Relaxed structures: P-3m1 BaMg2Bi2(0001) on F-43m InP(111)A

3 cells of BaMg2Bi2(0001) on 4 of InP(111)A, with [01-10] along [10-1]; the film is strained by −1.1% and −1.1% in the plane and +0.8% along its normal. The learned potential PET-MAD placed the film on the substrate, for up to three pairs of terminations. DFT then relaxed up to 6 Å on each side of the interface, with the rest of the substrate held and the rest of the film rigid, and the same atoms of each slab alone.

The interface (9 Ba, 18 Bi, 28 In, 18 Mg and 28 P atoms), relaxed in r2SCAN+rVV10:
101
Lattice="8.3241 0 0 4.162 7.2089 0 0 0 60.48" pbc="T T F"
In 2.091 1.187 6.79
P 10.403 6.005 7.868
P 4.055 2.339 8.085
P 8.444 2.329 8.077
P 6.247 6.134 8.089
In 6.249 3.601 8.601
In 10.407 3.769 9.011
In 8.472 7.127 9.016
In 12.339 7.119 9.013
P 6.243 3.603 11.296
P 2.084 3.61 11.541
P 4.159 7.205 11.54
P 8.328 7.207 11.542
In 2.081 1.202 12.31
In 6.243 1.202 12.31
In 4.162 4.806 12.31
In 8.324 4.806 12.31
P 2.081 1.202 14.858
P 6.243 1.202 14.858
P 4.162 4.806 14.858
P 8.324 4.806 14.858
In 4.162 2.403 15.708
In 8.324 2.403 15.708
In 6.243 6.007 15.708
In 10.405 6.007 15.708
P 4.162 2.403 18.257
P 8.324 2.403 18.257
P 6.243 6.007 18.257
P 10.405 6.007 18.257
In 0 0 19.106
In 4.162 0 19.106
In 2.081 3.604 19.106
In 6.243 3.604 19.106
P 0 0 21.655
P 4.162 0 21.655
P 2.081 3.604 21.655
P 6.243 3.604 21.655
In 2.081 1.202 22.505
In 6.243 1.202 22.505
In 4.162 4.806 22.505
In 8.324 4.806 22.505
P 2.117 1.123 25.048
P 6.291 1.276 25.048
P 4.076 4.816 25.047
P 8.33 4.805 25.064
In 4.158 2.406 25.846
In 8.427 2.399 25.921
In 6.192 5.914 25.916
In 10.357 6.102 25.922
P 8.55 2.254 28.46
P 4.153 2.407 28.469
P 5.998 5.876 28.456
P 10.431 6.289 28.461
In 6.438 3.453 29.105
In 10.423 3.858 29.11
In 8.097 7.111 29.096
Mg 0.01 0.001 29.806
Mg 4.148 2.413 31.234
Mg 8.309 4.816 31.549
Bi 2.694 0.026 31.91
Bi 6.941 2.344 31.914
Bi 2.811 4.861 31.916
Ba 5.545 0.03 34.174
Ba 1.384 2.39 34.174
Ba 5.512 4.812 34.172
Bi 8.31 0.007 36.371
Bi 4.148 2.41 36.371
Bi 8.31 4.813 36.371
Mg 2.76 0.007 37.319
Mg 6.922 2.41 37.319
Mg 11.084 4.813 37.319
Mg 8.308 0.005 39.325
Mg 4.146 2.408 39.325
Mg 8.308 4.811 39.325
Bi 2.76 0.006 40.273
Bi 6.922 2.409 40.273
Bi 11.084 4.812 40.273
Ba 5.535 0.007 42.48
Ba 9.697 2.409 42.48
Ba 5.535 4.812 42.48
Bi 8.31 0.007 44.687
Bi 4.148 2.41 44.687
Bi 8.31 4.813 44.687
Mg 2.76 0.007 45.634
Mg 6.922 2.41 45.634
Mg 11.084 4.813 45.634
Mg 8.308 0.005 47.641
Mg 4.146 2.408 47.641
Mg 8.308 4.811 47.641
Bi 2.76 0.006 48.588
Bi 6.922 2.409 48.588
Bi 11.084 4.812 48.588
Ba 5.536 0.009 50.811
Ba 9.698 2.412 50.811
Ba 5.536 4.815 50.811
Bi 8.306 0.006 53.127
Bi 4.144 2.409 53.127
Bi 8.306 4.812 53.127
Mg 2.755 0.007 53.714
Mg 6.917 2.41 53.714
Mg 11.079 4.813 53.714

The strained slab of P-3m1 BaMg2Bi2(0001) alone (9 Ba, 18 Bi and 18 Mg atoms), relaxed in r2SCAN+rVV10:
45
Lattice="8.3241 0 0 4.162 7.2089 0 0 0 35.84" pbc="T T F"
Mg 8.303 0.007 6.676
Mg 4.14 2.41 6.676
Mg 8.303 4.813 6.676
Bi 2.755 0.004 7.282
Bi 6.917 2.407 7.28
Bi 11.079 4.811 7.28
Ba 5.531 0.005 9.608
Ba 9.693 2.409 9.61
Ba 5.531 4.811 9.609
Bi 8.306 0.006 11.814
Bi 4.144 2.409 11.814
Bi 8.306 4.812 11.814
Mg 2.757 0.006 12.761
Mg 6.919 2.409 12.761
Mg 11.081 4.812 12.761
Mg 8.305 0.004 14.768
Mg 4.143 2.407 14.768
Mg 8.305 4.81 14.768
Bi 2.756 0.006 15.716
Bi 6.918 2.409 15.716
Bi 11.08 4.811 15.716
Ba 5.531 0.006 17.923
Ba 9.694 2.409 17.923
Ba 5.531 4.812 17.923
Bi 8.306 0.006 20.13
Bi 4.144 2.409 20.13
Bi 8.306 4.812 20.13
Mg 2.757 0.006 21.077
Mg 6.919 2.409 21.077
Mg 11.081 4.812 21.077
Mg 8.305 0.004 23.084
Mg 4.143 2.407 23.084
Mg 8.305 4.81 23.084
Bi 2.756 0.006 24.031
Bi 6.918 2.409 24.031
Bi 11.08 4.811 24.031
Ba 5.532 0.009 26.254
Ba 9.695 2.412 26.254
Ba 5.532 4.815 26.254
Bi 8.303 0.005 28.57
Bi 4.141 2.408 28.57
Bi 8.303 4.811 28.57
Mg 2.751 0.006 29.157
Mg 6.913 2.409 29.157
Mg 11.075 4.812 29.157

The interface (9 Ba, 18 Bi, 28 In, 18 Mg and 28 P atoms), relaxed in r2SCAN+rVV10:
101
Lattice="8.3241 0 0 4.162 7.2089 0 0 0 60.48" pbc="T T F"
P 4.209 2.432 7.033
P 8.28 2.431 7.03
P 6.242 5.951 7.03
In 0.385 0.223 8.131
In 3.786 0.215 8.124
In 2.081 3.165 8.13
In 6.245 3.604 8.106
P 10.407 3.626 10.64
P 8.344 7.197 10.639
P 12.468 7.197 10.641
P 6.245 3.603 10.667
In 2.082 1.201 11.506
In 6.243 1.217 11.491
In 4.178 4.798 11.491
In 8.311 4.798 11.49
P 2.081 1.202 14.046
P 6.243 1.202 14.046
P 4.162 4.806 14.046
P 8.324 4.806 14.046
In 4.162 2.403 14.896
In 8.324 2.403 14.896
In 6.243 6.007 14.896
In 10.405 6.007 14.896
P 4.162 2.403 17.445
P 8.324 2.403 17.445
P 6.243 6.007 17.445
P 10.405 6.007 17.445
In 0 0 18.294
In 4.162 0 18.294
In 2.081 3.604 18.294
In 6.243 3.604 18.294
P 0 0 20.843
P 4.162 0 20.843
P 2.081 3.604 20.843
P 6.243 3.604 20.843
In 2.081 1.202 21.693
In 6.243 1.202 21.693
In 4.162 4.806 21.693
In 8.324 4.806 21.693
P 2.081 1.202 24.241
P 6.243 1.202 24.241
P 4.162 4.806 24.241
P 8.324 4.806 24.241
In 10.402 6.02 24.961
In 4.171 2.385 25.101
In 8.325 2.401 25.148
In 6.243 6.015 25.12
P 10.362 5.699 27.414
P 4.225 2.197 27.635
P 8.346 2.33 27.779
P 6.218 5.981 27.762
In 12.219 7.042 28.376
In 8.525 7.009 28.499
In 6.179 3.534 28.563
In 2.236 3.453 28.721
Mg 6.156 6.652 30.511
Mg 8.369 2.225 30.694
P 11.893 6.962 31
Mg 3.339 4.287 31.083
Bi 9.284 6.175 31.315
Bi 6.311 3.99 31.578
Bi 2.343 1.778 32.202
Ba 5.143 1.567 33.928
Ba 5.04 6.439 34.011
Ba 9.137 4.036 34.148
Bi 7.804 1.624 36.231
Bi 3.642 4.027 36.231
Bi 7.804 6.43 36.231
Mg 2.254 1.623 37.178
Mg 6.416 4.027 37.178
Mg 10.578 6.429 37.178
Mg 7.802 1.622 39.185
Mg 3.64 4.025 39.185
Mg 7.802 6.428 39.185
Bi 2.254 1.623 40.133
Bi 6.416 4.026 40.133
Bi 10.578 6.429 40.133
Ba 5.029 1.623 42.34
Ba 9.191 4.026 42.34
Ba 5.029 6.429 42.34
Bi 7.804 1.624 44.547
Bi 3.642 4.027 44.547
Bi 7.804 6.43 44.547
Mg 2.254 1.623 45.494
Mg 6.416 4.027 45.494
Mg 10.578 6.429 45.494
Mg 7.802 1.622 47.501
Mg 3.64 4.025 47.501
Mg 7.802 6.428 47.501
Bi 2.254 1.623 48.448
Bi 6.416 4.026 48.448
Bi 10.578 6.429 48.448
Ba 5.03 1.626 50.671
Ba 9.192 4.029 50.671
Ba 5.03 6.432 50.671
Bi 7.801 1.623 52.987
Bi 3.638 4.026 52.987
Bi 7.801 6.428 52.987
Mg 2.249 1.624 53.574
Mg 6.411 4.027 53.574
Mg 10.573 6.43 53.574
